Relaxed structures from a DFT study of these cases:
- a 2-atom Cu cluster on bare MgO(100)
- a single Cu adatom on bare MgO(100)
- a 3-atom Cu cluster on bare MgO(100)
- a 4-atom Cu cluster on bare MgO(100)
- a 5-atom Cu cluster on bare MgO(100)
- a 6-atom Cu cluster on bare MgO(100)

They can include metastable forms and reference structures, such as a clean host or a free molecule. Learned potentials proposed many of the starting structures, and made any amorphous part.

A slab (CuMg48O48, net moment 1 μB), relaxed in r2SCAN+rVV10 with the first 32 atoms held:
97
Lattice="11.8655 0 0 0 11.8655 0 0 0 22.7" pbc="T T F"
O 1.465 1.476 2
O 4.431 1.476 2
O 7.398 1.476 2
O 10.364 1.476 2
Mg 2.948 2.96 2.04
Mg 5.915 2.96 2.04
Mg 8.881 2.96 2.04
Mg 11.847 2.96 2.04
O 1.465 4.443 2
O 4.431 4.443 2
O 7.398 4.443 2
O 10.364 4.443 2
Mg 2.948 5.926 2.04
Mg 5.915 5.926 2.04
Mg 8.881 5.926 2.04
Mg 11.847 5.926 2.04
O 1.465 7.409 2
O 4.431 7.409 2
O 7.398 7.409 2
O 10.364 7.409 2
Mg 2.948 8.892 2.04
Mg 5.915 8.892 2.04
Mg 8.881 8.892 2.04
Mg 11.847 8.892 2.04
O 1.465 10.376 2
O 4.431 10.376 2
O 7.398 10.376 2
O 10.364 10.376 2
Mg 2.948 11.859 2.04
Mg 5.915 11.859 2.04
Mg 8.881 11.859 2.04
Mg 11.847 11.859 2.04
Mg 1.468 1.479 4.118
Mg 4.431 1.477 4.12
Mg 7.395 1.479 4.119
Mg 10.364 1.477 4.125
O 2.949 2.96 4.119
O 5.914 2.96 4.119
O 8.88 2.959 4.119
O 11.848 2.959 4.119
Mg 1.466 4.443 4.12
Mg 4.431 4.443 4.119
Mg 7.397 4.443 4.12
Mg 10.364 4.443 4.119
O 2.949 5.925 4.119
O 5.914 5.925 4.119
O 8.88 5.926 4.119
O 11.848 5.926 4.119
Mg 1.468 7.406 4.119
Mg 4.431 7.408 4.12
Mg 7.395 7.406 4.119
Mg 10.364 7.408 4.125
O 2.948 8.891 4.119
O 5.915 8.891 4.119
O 8.887 8.898 4.132
O 11.841 8.898 4.132
Mg 1.466 10.376 4.125
Mg 4.431 10.376 4.118
Mg 7.397 10.376 4.125
Mg 10.364 10.376 4.105
O 2.948 11.86 4.119
O 5.915 11.86 4.119
O 8.887 11.853 4.133
O 11.841 11.853 4.133
Mg 0.02 0.032 6.221
Mg 8.842 0.032 6.222
O 1.473 1.485 6.234
O 4.431 1.476 6.237
O 7.389 1.485 6.234
O 10.364 1.478 6.228
Mg 2.95 2.962 6.203
Mg 5.913 2.962 6.203
Mg 8.881 2.966 6.203
Mg 11.847 2.966 6.203
O 1.465 4.443 6.237
O 4.431 4.443 6.238
O 7.398 4.443 6.237
O 10.364 4.443 6.236
Mg 2.95 5.924 6.203
Mg 5.913 5.924 6.203
Mg 8.881 5.919 6.204
Mg 11.847 5.919 6.203
O 1.473 7.401 6.234
O 4.431 7.409 6.237
O 7.39 7.401 6.234
O 10.364 7.407 6.229
Mg 0.02 8.854 6.221
Mg 2.955 8.893 6.203
Mg 5.908 8.893 6.203
Mg 8.843 8.854 6.221
O 1.467 10.376 6.229
O 4.431 10.376 6.235
O 7.396 10.376 6.228
Mg 2.955 11.858 6.203
Mg 5.908 11.858 6.203
O 10.364 10.375 6.287
Cu 10.363 10.376 8.2

A slab (CuMg48O48, net moment 1 μB), relaxed in PBEsol with the first 32 atoms held:
97
Lattice="11.8655 0 0 0 11.8655 0 0 0 22.7" pbc="T T F"
O 1.465 1.476 2
O 4.431 1.476 2
O 7.398 1.476 2
O 10.364 1.476 2
Mg 2.948 2.96 2.04
Mg 5.915 2.96 2.04
Mg 8.881 2.96 2.04
Mg 11.847 2.96 2.04
O 1.465 4.443 2
O 4.431 4.443 2
O 7.398 4.443 2
O 10.364 4.443 2
Mg 2.948 5.926 2.04
Mg 5.915 5.926 2.04
Mg 8.881 5.926 2.04
Mg 11.847 5.926 2.04
O 1.465 7.409 2
O 4.431 7.409 2
O 7.398 7.409 2
O 10.364 7.409 2
Mg 2.948 8.892 2.04
Mg 5.915 8.892 2.04
Mg 8.881 8.892 2.04
Mg 11.847 8.892 2.04
O 1.465 10.376 2
O 4.431 10.376 2
O 7.398 10.376 2
O 10.364 10.376 2
Mg 2.948 11.859 2.04
Mg 5.915 11.859 2.04
Mg 8.881 11.859 2.04
Mg 11.847 11.859 2.04
Mg 1.468 1.479 4.133
Mg 4.431 1.477 4.134
Mg 7.395 1.479 4.133
Mg 10.364 1.477 4.14
O 2.949 2.961 4.132
O 5.914 2.961 4.132
O 8.88 2.959 4.132
O 11.848 2.959 4.132
Mg 1.466 4.443 4.135
Mg 4.431 4.443 4.133
Mg 7.397 4.443 4.135
Mg 10.364 4.443 4.133
O 2.949 5.925 4.132
O 5.914 5.925 4.132
O 8.88 5.926 4.132
O 11.848 5.926 4.132
Mg 1.468 7.406 4.133
Mg 4.431 7.408 4.135
Mg 7.395 7.406 4.134
Mg 10.364 7.409 4.14
O 2.948 8.891 4.132
O 5.915 8.891 4.132
O 8.887 8.898 4.146
O 11.841 8.898 4.146
Mg 1.465 10.376 4.14
Mg 4.431 10.376 4.133
Mg 7.397 10.376 4.14
Mg 10.364 10.376 4.117
O 2.948 11.86 4.132
O 5.915 11.86 4.132
O 8.887 11.853 4.147
O 11.841 11.853 4.146
Mg 2.95 2.962 6.228
Mg 5.912 2.962 6.228
Mg 8.881 2.967 6.229
Mg 11.848 2.967 6.229
Mg 2.95 5.924 6.228
Mg 5.912 5.924 6.228
Mg 8.881 5.919 6.229
Mg 11.847 5.919 6.229
Mg 2.955 8.892 6.229
Mg 5.907 8.892 6.229
Mg 2.955 11.859 6.229
Mg 5.907 11.859 6.228
Mg 0.021 0.032 6.25
Mg 8.842 0.032 6.25
O 1.474 1.486 6.265
O 4.431 1.477 6.268
O 7.388 1.486 6.265
O 10.364 1.481 6.259
O 1.465 4.443 6.268
O 4.431 4.443 6.268
O 7.397 4.443 6.268
O 10.364 4.443 6.267
O 1.474 7.4 6.265
O 4.431 7.409 6.268
O 7.388 7.4 6.265
O 10.364 7.405 6.259
Mg 0.021 8.854 6.25
Mg 8.842 8.854 6.25
O 1.469 10.376 6.259
O 4.431 10.376 6.267
O 7.393 10.376 6.259
O 10.364 10.375 6.311
Cu 10.363 10.376 8.226

A slab (CuMg48O48, net moment 1 μB), relaxed in rev-vdW-DF2 with the first 32 atoms held:
97
Lattice="11.8655 0 0 0 11.8655 0 0 0 22.7" pbc="T T F"
O 1.465 1.476 2
O 4.431 1.476 2
O 7.398 1.476 2
O 10.364 1.476 2
Mg 2.948 2.96 2.04
Mg 5.915 2.96 2.04
Mg 8.881 2.96 2.04
Mg 11.847 2.96 2.04
O 1.465 4.443 2
O 4.431 4.443 2
O 7.398 4.443 2
O 10.364 4.443 2
Mg 2.948 5.926 2.04
Mg 5.915 5.926 2.04
Mg 8.881 5.926 2.04
Mg 11.847 5.926 2.04
O 1.465 7.409 2
O 4.431 7.409 2
O 7.398 7.409 2
O 10.364 7.409 2
Mg 2.948 8.892 2.04
Mg 5.915 8.892 2.04
Mg 8.881 8.892 2.04
Mg 11.847 8.892 2.04
O 1.465 10.376 2
O 4.431 10.376 2
O 7.398 10.376 2
O 10.364 10.376 2
Mg 2.948 11.859 2.04
Mg 5.915 11.859 2.04
Mg 8.881 11.859 2.04
Mg 11.847 11.859 2.04
Mg 1.468 1.479 4.149
Mg 7.395 1.479 4.149
O 2.949 2.961 4.149
O 5.914 2.961 4.149
O 8.88 2.959 4.149
O 11.848 2.959 4.149
Mg 4.431 4.443 4.15
Mg 10.364 4.443 4.149
O 2.949 5.925 4.149
O 5.914 5.925 4.149
O 8.88 5.926 4.149
O 11.848 5.926 4.149
Mg 1.468 7.406 4.149
Mg 7.395 7.406 4.15
O 2.948 8.891 4.149
O 5.915 8.891 4.149
Mg 4.431 10.376 4.149
Mg 10.364 10.376 4.135
O 2.948 11.86 4.149
O 5.915 11.86 4.149
Mg 4.431 1.477 4.15
Mg 10.364 1.477 4.156
Mg 1.466 4.443 4.151
Mg 7.397 4.443 4.151
Mg 4.431 7.408 4.151
Mg 10.364 7.409 4.156
O 8.886 8.898 4.162
O 11.842 8.898 4.162
Mg 1.465 10.376 4.156
Mg 7.397 10.376 4.156
O 8.886 11.853 4.163
O 11.842 11.853 4.163
Mg 0.019 0.03 6.285
Mg 8.844 0.03 6.285
O 1.473 1.485 6.295
O 4.431 1.477 6.297
O 7.389 1.485 6.295
O 10.364 1.48 6.287
Mg 2.95 2.962 6.265
Mg 5.913 2.962 6.265
Mg 8.881 2.966 6.265
Mg 11.847 2.966 6.265
O 1.465 4.443 6.297
O 4.431 4.443 6.298
O 7.397 4.443 6.297
O 10.364 4.443 6.296
Mg 2.95 5.924 6.265
Mg 5.913 5.924 6.265
Mg 8.881 5.919 6.266
Mg 11.847 5.919 6.266
O 1.473 7.401 6.295
O 4.431 7.409 6.297
O 7.389 7.401 6.295
O 10.364 7.406 6.287
Mg 0.019 8.855 6.285
Mg 2.955 8.893 6.265
Mg 5.908 8.893 6.265
Mg 8.844 8.855 6.285
O 1.468 10.376 6.287
O 4.431 10.376 6.296
O 7.394 10.376 6.287
Mg 2.955 11.859 6.265
Mg 5.908 11.859 6.265
O 10.364 10.375 6.353
Cu 10.363 10.376 8.312

A slab (Cu2Mg48O48), relaxed in r2SCAN+rVV10 with the first 32 atoms held:
98
Lattice="11.8655 0 0 0 11.8655 0 0 0 22.7" pbc="T T F"
O 1.465 1.476 2
O 4.431 1.476 2
O 7.398 1.476 2
O 10.364 1.476 2
Mg 2.948 2.96 2.04
Mg 5.915 2.96 2.04
Mg 8.881 2.96 2.04
Mg 11.847 2.96 2.04
O 1.465 4.443 2
O 4.431 4.443 2
O 7.398 4.443 2
O 10.364 4.443 2
Mg 2.948 5.926 2.04
Mg 5.915 5.926 2.04
Mg 8.881 5.926 2.04
Mg 11.847 5.926 2.04
O 1.465 7.409 2
O 4.431 7.409 2
O 7.398 7.409 2
O 10.364 7.409 2
Mg 2.948 8.892 2.04
Mg 5.915 8.892 2.04
Mg 8.881 8.892 2.04
Mg 11.847 8.892 2.04
O 1.465 10.376 2
O 4.431 10.376 2
O 7.398 10.376 2
O 10.364 10.376 2
Mg 2.948 11.859 2.04
Mg 5.915 11.859 2.04
Mg 8.881 11.859 2.04
Mg 11.847 11.859 2.04
Mg 1.461 1.476 4.122
Mg 4.435 1.476 4.122
Mg 7.4 1.476 4.12
Mg 10.362 1.476 4.12
O 5.915 2.959 4.122
O 8.881 2.961 4.118
O 11.847 2.959 4.122
Mg 1.463 4.445 4.123
Mg 4.433 4.445 4.123
Mg 7.401 4.447 4.116
Mg 10.361 4.447 4.116
O 2.948 5.925 4.118
O 5.917 5.927 4.117
O 8.881 5.927 4.117
O 11.845 5.927 4.117
Mg 1.464 7.409 4.118
Mg 4.432 7.409 4.118
Mg 7.398 7.409 4.119
Mg 10.364 7.409 4.119
O 2.948 8.893 4.118
O 5.917 8.891 4.117
O 8.881 8.891 4.117
O 11.845 8.891 4.117
Mg 1.463 10.373 4.123
Mg 4.433 10.373 4.123
Mg 7.401 10.371 4.116
Mg 10.361 10.371 4.116
O 5.915 11.86 4.122
O 8.881 11.857 4.118
O 11.847 11.86 4.122
O 2.948 0.005 4.151
O 2.948 2.948 4.151
O 7.407 1.476 6.233
O 10.355 1.476 6.233
Mg 5.952 2.987 6.202
Mg 8.881 2.959 6.202
Mg 11.81 2.987 6.202
O 7.405 4.449 6.233
O 10.357 4.449 6.233
O 1.454 4.455 6.226
O 4.442 4.455 6.226
Mg 2.948 5.938 6.205
Mg 5.916 5.933 6.203
Mg 8.881 5.929 6.202
Mg 11.846 5.933 6.203
O 1.465 7.409 6.233
O 4.432 7.409 6.234
O 7.398 7.409 6.236
O 10.364 7.409 6.236
Mg 2.948 8.881 6.205
Mg 5.915 8.885 6.203
Mg 8.881 8.889 6.202
Mg 11.846 8.886 6.203
O 1.454 10.364 6.226
O 4.442 10.364 6.226
O 7.405 10.37 6.233
O 10.357 10.37 6.233
Mg 5.952 11.831 6.202
Mg 11.81 11.831 6.202
Mg 8.881 11.86 6.202
O 1.393 1.476 6.267
O 4.503 1.476 6.267
Mg 2.948 3.03 6.255
Mg 2.948 11.789 6.255
Cu 4.064 1.478 8.248
Cu 1.833 1.477 8.25

A slab (Cu2Mg48O48), relaxed in r2SCAN+rVV10 with the first 32 atoms held:
98
Lattice="11.8655 0 0 0 11.8655 0 0 0 22.7" pbc="T T F"
O 1.465 1.476 2
O 4.431 1.476 2
O 7.398 1.476 2
O 10.364 1.476 2
Mg 2.948 2.96 2.04
Mg 5.915 2.96 2.04
Mg 8.881 2.96 2.04
Mg 11.847 2.96 2.04
O 1.465 4.443 2
O 4.431 4.443 2
O 7.398 4.443 2
O 10.364 4.443 2
Mg 2.948 5.926 2.04
Mg 5.915 5.926 2.04
Mg 8.881 5.926 2.04
Mg 11.847 5.926 2.04
O 1.465 7.409 2
O 4.431 7.409 2
O 7.398 7.409 2
O 10.364 7.409 2
Mg 2.948 8.892 2.04
Mg 5.915 8.892 2.04
Mg 8.881 8.892 2.04
Mg 11.847 8.892 2.04
O 1.465 10.376 2
O 4.431 10.376 2
O 7.398 10.376 2
O 10.364 10.376 2
Mg 2.948 11.859 2.04
Mg 5.915 11.859 2.04
Mg 8.881 11.859 2.04
Mg 11.847 11.859 2.04
Mg 1.469 1.481 4.116
Mg 4.431 1.477 4.119
Mg 7.394 1.481 4.116
Mg 10.364 1.478 4.122
O 2.949 2.961 4.116
O 5.914 2.961 4.116
O 8.88 2.959 4.117
O 11.848 2.959 4.117
Mg 1.466 4.443 4.119
Mg 4.431 4.443 4.117
Mg 7.397 4.443 4.119
Mg 10.364 4.443 4.117
O 2.949 5.925 4.116
O 5.914 5.925 4.116
O 8.88 5.926 4.117
O 11.848 5.927 4.117
Mg 1.469 7.405 4.117
Mg 4.431 7.408 4.119
Mg 7.394 7.405 4.117
Mg 10.364 7.408 4.123
O 2.948 8.891 4.117
O 5.915 8.891 4.117
O 8.887 8.898 4.129
O 11.841 8.898 4.129
Mg 1.467 10.376 4.122
Mg 4.431 10.376 4.117
Mg 7.396 10.376 4.123
Mg 10.364 10.376 4.103
O 2.948 11.86 4.117
O 5.915 11.86 4.117
O 8.887 11.853 4.13
O 11.841 11.853 4.13
Mg 0.022 0.034 6.212
Mg 8.84 0.034 6.212
O 1.474 1.485 6.229
O 4.431 1.476 6.233
O 7.389 1.485 6.229
O 10.364 1.477 6.225
Mg 2.95 2.962 6.199
Mg 5.912 2.962 6.199
Mg 8.881 2.966 6.201
Mg 11.847 2.967 6.2
O 1.465 4.443 6.233
O 4.431 4.443 6.234
O 7.398 4.443 6.233
O 10.364 4.443 6.232
Mg 2.951 5.924 6.199
Mg 5.912 5.924 6.199
Mg 8.881 5.919 6.201
Mg 11.847 5.919 6.201
O 1.474 7.4 6.229
O 4.431 7.409 6.233
O 7.389 7.4 6.229
O 10.364 7.409 6.225
Mg 0.023 8.851 6.212
Mg 2.955 8.892 6.2
Mg 5.908 8.892 6.2
Mg 8.84 8.851 6.212
O 1.466 10.375 6.225
O 4.431 10.376 6.232
O 7.397 10.375 6.225
Mg 2.955 11.859 6.2
Mg 5.908 11.859 6.2
O 10.364 10.376 6.276
Cu 10.362 10.376 8.161
Cu 10.357 10.376 10.356

A slab (Cu2Mg48O48), relaxed in r2SCAN+rVV10 with the first 32 atoms held:
98
Lattice="11.8655 0 0 0 11.8655 0 0 0 22.7" pbc="T T F"
O 1.465 1.476 2
O 4.431 1.476 2
O 7.398 1.476 2
O 10.364 1.476 2
Mg 2.948 2.96 2.04
Mg 5.915 2.96 2.04
Mg 8.881 2.96 2.04
Mg 11.847 2.96 2.04
O 1.465 4.443 2
O 4.431 4.443 2
O 7.398 4.443 2
O 10.364 4.443 2
Mg 2.948 5.926 2.04
Mg 5.915 5.926 2.04
Mg 8.881 5.926 2.04
Mg 11.847 5.926 2.04
O 1.465 7.409 2
O 4.431 7.409 2
O 7.398 7.409 2
O 10.364 7.409 2
Mg 2.948 8.892 2.04
Mg 5.915 8.892 2.04
Mg 8.881 8.892 2.04
Mg 11.847 8.892 2.04
O 1.465 10.376 2
O 4.431 10.376 2
O 7.398 10.376 2
O 10.364 10.376 2
Mg 2.948 11.859 2.04
Mg 5.915 11.859 2.04
Mg 8.881 11.859 2.04
Mg 11.847 11.859 2.04
O 11.842 -0.001 4.131
Mg 1.467 1.476 4.124
Mg 4.432 1.476 4.119
Mg 7.397 1.476 4.125
Mg 10.363 1.476 4.108
O 2.947 2.96 4.119
O 5.915 2.961 4.119
O 8.887 2.954 4.132
O 11.842 2.954 4.13
Mg 1.469 4.447 4.118
Mg 4.432 4.444 4.121
Mg 7.394 4.447 4.119
Mg 10.364 4.444 4.125
O 2.949 5.927 4.119
O 5.913 5.927 4.118
O 8.88 5.926 4.119
O 11.848 5.925 4.119
Mg 1.466 7.409 4.121
Mg 4.431 7.409 4.119
Mg 7.397 7.409 4.121
Mg 10.364 7.409 4.12
O 2.949 8.891 4.119
O 5.913 8.891 4.118
O 8.88 8.893 4.119
O 11.848 8.893 4.119
Mg 1.469 10.371 4.118
Mg 4.431 10.374 4.12
Mg 7.394 10.372 4.119
Mg 10.363 10.375 4.125
O 2.947 11.858 4.12
O 5.915 11.857 4.119
O 8.887 11.864 4.133
O 1.467 1.476 6.233
O 4.431 1.476 6.236
O 7.397 1.476 6.224
Mg 0.021 2.998 6.212
Mg 2.956 2.959 6.205
Mg 5.908 2.959 6.205
Mg 8.838 3.003 6.22
O 4.431 4.443 6.237
O 10.364 4.444 6.232
O 1.473 4.45 6.235
O 7.388 4.452 6.233
Mg 2.95 5.928 6.204
Mg 5.912 5.928 6.204
Mg 8.88 5.934 6.205
Mg 11.847 5.933 6.205
O 1.465 7.409 6.237
O 4.431 7.409 6.238
O 7.397 7.409 6.237
O 10.364 7.409 6.236
Mg 2.95 8.89 6.204
Mg 5.912 8.89 6.204
Mg 8.88 8.884 6.206
Mg 11.847 8.886 6.205
O 1.473 10.367 6.234
O 4.431 10.375 6.237
O 7.387 10.365 6.233
O 10.364 10.375 6.228
Mg 0.022 11.819 6.214
Mg 8.835 11.813 6.224
Mg 2.956 11.859 6.205
Mg 5.907 11.859 6.206
O 10.379 1.482 6.281
Cu 10.243 1.436 8.161
Cu 9.937 1.325 10.334

A slab (Cu2Mg48O48), relaxed in PBEsol with the first 32 atoms held:
98
Lattice="11.8655 0 0 0 11.8655 0 0 0 22.7" pbc="T T F"
O 1.465 1.476 2
O 4.431 1.476 2
O 7.398 1.476 2
O 10.364 1.476 2
Mg 2.948 2.96 2.04
Mg 5.915 2.96 2.04
Mg 8.881 2.96 2.04
Mg 11.847 2.96 2.04
O 1.465 4.443 2
O 4.431 4.443 2
O 7.398 4.443 2
O 10.364 4.443 2
Mg 2.948 5.926 2.04
Mg 5.915 5.926 2.04
Mg 8.881 5.926 2.04
Mg 11.847 5.926 2.04
O 1.465 7.409 2
O 4.431 7.409 2
O 7.398 7.409 2
O 10.364 7.409 2
Mg 2.948 8.892 2.04
Mg 5.915 8.892 2.04
Mg 8.881 8.892 2.04
Mg 11.847 8.892 2.04
O 1.465 10.376 2
O 4.431 10.376 2
O 7.398 10.376 2
O 10.364 10.376 2
Mg 2.948 11.859 2.04
Mg 5.915 11.859 2.04
Mg 8.881 11.859 2.04
Mg 11.847 11.859 2.04
Mg 1.461 1.476 4.134
Mg 4.435 1.476 4.134
Mg 7.4 1.476 4.135
Mg 10.362 1.476 4.135
O 5.914 2.959 4.136
O 8.881 2.962 4.13
O 11.848 2.959 4.136
Mg 1.463 4.445 4.139
Mg 4.433 4.445 4.139
Mg 7.401 4.447 4.131
Mg 10.361 4.447 4.131
O 2.948 5.925 4.131
O 5.917 5.927 4.13
O 8.881 5.928 4.13
O 11.845 5.927 4.13
Mg 1.464 7.409 4.132
Mg 4.432 7.409 4.132
Mg 7.398 7.409 4.133
Mg 10.364 7.409 4.133
O 2.948 8.893 4.13
O 5.917 8.891 4.13
O 8.881 8.891 4.13
O 11.845 8.891 4.13
Mg 1.463 10.373 4.138
Mg 4.433 10.373 4.138
Mg 7.401 10.371 4.13
Mg 10.361 10.371 4.13
O 5.914 11.86 4.136
O 8.881 11.857 4.13
O 11.848 11.86 4.136
O 2.948 0.006 4.167
O 2.948 2.947 4.166
Mg 5.954 2.989 6.232
Mg 8.881 2.959 6.227
Mg 11.808 2.989 6.232
Mg 2.948 5.939 6.229
Mg 5.916 5.934 6.228
Mg 8.881 5.93 6.227
Mg 11.845 5.934 6.228
Mg 2.948 8.879 6.229
Mg 5.916 8.885 6.227
Mg 8.881 8.889 6.227
Mg 11.845 8.885 6.228
Mg 5.954 11.829 6.232
Mg 11.808 11.829 6.232
Mg 8.881 11.859 6.227
O 1.39 1.476 6.298
O 4.506 1.476 6.298
O 7.409 1.476 6.263
O 10.353 1.476 6.263
Mg 2.948 3.032 6.287
O 1.453 4.457 6.256
O 4.443 4.457 6.256
O 7.406 4.45 6.264
O 10.356 4.45 6.264
O 1.465 7.409 6.264
O 4.432 7.409 6.264
O 7.398 7.409 6.266
O 10.363 7.409 6.266
O 1.453 10.361 6.256
O 4.443 10.361 6.256
O 7.406 10.368 6.264
O 10.356 10.368 6.264
Mg 2.948 11.786 6.287
Cu 1.829 1.477 8.267
Cu 4.067 1.477 8.266

A slab (Cu2Mg48O48), relaxed in rev-vdW-DF2 with the first 32 atoms held:
98
Lattice="11.8655 0 0 0 11.8655 0 0 0 22.7" pbc="T T F"
O 1.465 1.476 2
O 4.431 1.476 2
O 7.398 1.476 2
O 10.364 1.476 2
Mg 2.948 2.96 2.04
Mg 5.915 2.96 2.04
Mg 8.881 2.96 2.04
Mg 11.847 2.96 2.04
O 1.465 4.443 2
O 4.431 4.443 2
O 7.398 4.443 2
O 10.364 4.443 2
Mg 2.948 5.926 2.04
Mg 5.915 5.926 2.04
Mg 8.881 5.926 2.04
Mg 11.847 5.926 2.04
O 1.465 7.409 2
O 4.431 7.409 2
O 7.398 7.409 2
O 10.364 7.409 2
Mg 2.948 8.892 2.04
Mg 5.915 8.892 2.04
Mg 8.881 8.892 2.04
Mg 11.847 8.892 2.04
O 1.465 10.376 2
O 4.431 10.376 2
O 7.398 10.376 2
O 10.364 10.376 2
Mg 2.948 11.859 2.04
Mg 5.915 11.859 2.04
Mg 8.881 11.859 2.04
Mg 11.847 11.859 2.04
O 8.881 2.962 4.147
Mg 7.4 4.447 4.147
Mg 10.362 4.447 4.147
O 2.948 5.926 4.148
O 5.916 5.927 4.147
O 8.881 5.927 4.147
O 11.845 5.927 4.147
Mg 1.464 7.409 4.149
Mg 4.432 7.409 4.148
Mg 7.398 7.409 4.149
Mg 10.364 7.409 4.149
O 2.948 8.893 4.148
O 5.916 8.892 4.147
O 8.881 8.891 4.147
O 11.845 8.892 4.147
Mg 7.4 10.372 4.146
Mg 10.362 10.372 4.146
O 8.881 11.857 4.147
O 2.948 0.004 4.18
Mg 1.463 1.476 4.151
Mg 4.434 1.476 4.151
Mg 7.4 1.476 4.15
Mg 10.362 1.476 4.15
O 2.948 2.949 4.179
O 5.914 2.959 4.152
O 11.848 2.959 4.152
Mg 1.464 4.444 4.155
Mg 4.432 4.444 4.155
Mg 1.464 10.374 4.155
Mg 4.432 10.374 4.155
O 5.914 11.86 4.152
O 11.848 11.86 4.153
O 1.403 1.476 6.329
O 4.494 1.476 6.33
O 7.407 1.476 6.292
O 10.355 1.476 6.292
Mg 2.948 3.024 6.322
Mg 5.95 2.986 6.265
Mg 8.881 2.959 6.264
Mg 11.812 2.986 6.265
O 7.405 4.449 6.293
O 10.357 4.449 6.293
O 1.455 4.455 6.286
O 4.441 4.455 6.286
Mg 2.948 5.937 6.266
Mg 5.916 5.933 6.265
Mg 8.881 5.929 6.264
Mg 11.846 5.933 6.265
O 1.465 7.409 6.294
O 4.431 7.409 6.294
O 7.398 7.409 6.296
O 10.364 7.409 6.296
Mg 2.948 8.881 6.266
Mg 5.916 8.886 6.265
Mg 8.881 8.89 6.264
Mg 11.846 8.886 6.265
O 1.455 10.364 6.286
O 4.441 10.364 6.286
O 7.405 10.37 6.293
O 10.357 10.37 6.293
Mg 2.948 11.794 6.322
Mg 5.95 11.832 6.265
Mg 11.812 11.832 6.265
Mg 8.881 11.86 6.264
Cu 1.814 1.477 8.374
Cu 4.08 1.478 8.373

A slab (Cu2Mg48O48), relaxed in PBEsol with the first 32 atoms held:
98
Lattice="11.8655 0 0 0 11.8655 0 0 0 22.7" pbc="T T F"
O 1.465 1.476 2
O 4.431 1.476 2
O 7.398 1.476 2
O 10.364 1.476 2
Mg 2.948 2.96 2.04
Mg 5.915 2.96 2.04
Mg 8.881 2.96 2.04
Mg 11.847 2.96 2.04
O 1.465 4.443 2
O 4.431 4.443 2
O 7.398 4.443 2
O 10.364 4.443 2
Mg 2.948 5.926 2.04
Mg 5.915 5.926 2.04
Mg 8.881 5.926 2.04
Mg 11.847 5.926 2.04
O 1.465 7.409 2
O 4.431 7.409 2
O 7.398 7.409 2
O 10.364 7.409 2
Mg 2.948 8.892 2.04
Mg 5.915 8.892 2.04
Mg 8.881 8.892 2.04
Mg 11.847 8.892 2.04
O 1.465 10.376 2
O 4.431 10.376 2
O 7.398 10.376 2
O 10.364 10.376 2
Mg 2.948 11.859 2.04
Mg 5.915 11.859 2.04
Mg 8.881 11.859 2.04
Mg 11.847 11.859 2.04
Mg 1.469 1.48 4.131
Mg 4.431 1.477 4.133
Mg 7.394 1.48 4.131
Mg 10.364 1.478 4.137
O 2.949 2.961 4.13
O 5.914 2.961 4.13
O 8.88 2.959 4.131
O 11.848 2.959 4.131
Mg 1.466 4.443 4.134
Mg 4.431 4.443 4.132
Mg 7.397 4.443 4.134
Mg 10.364 4.443 4.132
O 2.949 5.925 4.13
O 5.914 5.925 4.13
O 8.88 5.927 4.131
O 11.848 5.927 4.131
Mg 1.469 7.405 4.131
Mg 4.431 7.408 4.133
Mg 7.394 7.405 4.132
Mg 10.364 7.408 4.138
O 2.948 8.891 4.131
O 5.915 8.891 4.131
O 8.887 8.898 4.144
O 11.841 8.898 4.144
Mg 1.466 10.376 4.137
Mg 4.431 10.376 4.132
Mg 7.396 10.376 4.138
Mg 10.364 10.376 4.118
O 2.948 11.86 4.131
O 5.915 11.86 4.131
O 8.887 11.853 4.145
O 11.841 11.853 4.144
Mg 0.023 0.034 6.24
Mg 8.84 0.034 6.241
Mg 2.95 2.962 6.225
Mg 5.912 2.962 6.225
Mg 8.881 2.966 6.227
Mg 11.847 2.967 6.227
Mg 2.951 5.924 6.225
Mg 5.912 5.924 6.225
Mg 8.881 5.919 6.227
Mg 11.848 5.919 6.227
Mg 0.023 8.851 6.241
Mg 2.955 8.892 6.227
Mg 5.908 8.892 6.227
Mg 8.84 8.851 6.241
Mg 2.955 11.859 6.227
Mg 5.908 11.859 6.227
O 1.474 1.486 6.261
O 4.431 1.477 6.264
O 7.388 1.486 6.261
O 10.364 1.478 6.255
O 1.465 4.443 6.265
O 4.431 4.443 6.265
O 7.397 4.443 6.265
O 10.364 4.443 6.264
O 1.474 7.4 6.261
O 4.431 7.409 6.265
O 7.388 7.4 6.261
O 10.364 7.408 6.255
O 1.466 10.375 6.255
O 4.431 10.376 6.263
O 7.396 10.375 6.255
O 10.364 10.376 6.308
Cu 10.362 10.376 8.189
Cu 10.357 10.376 10.386
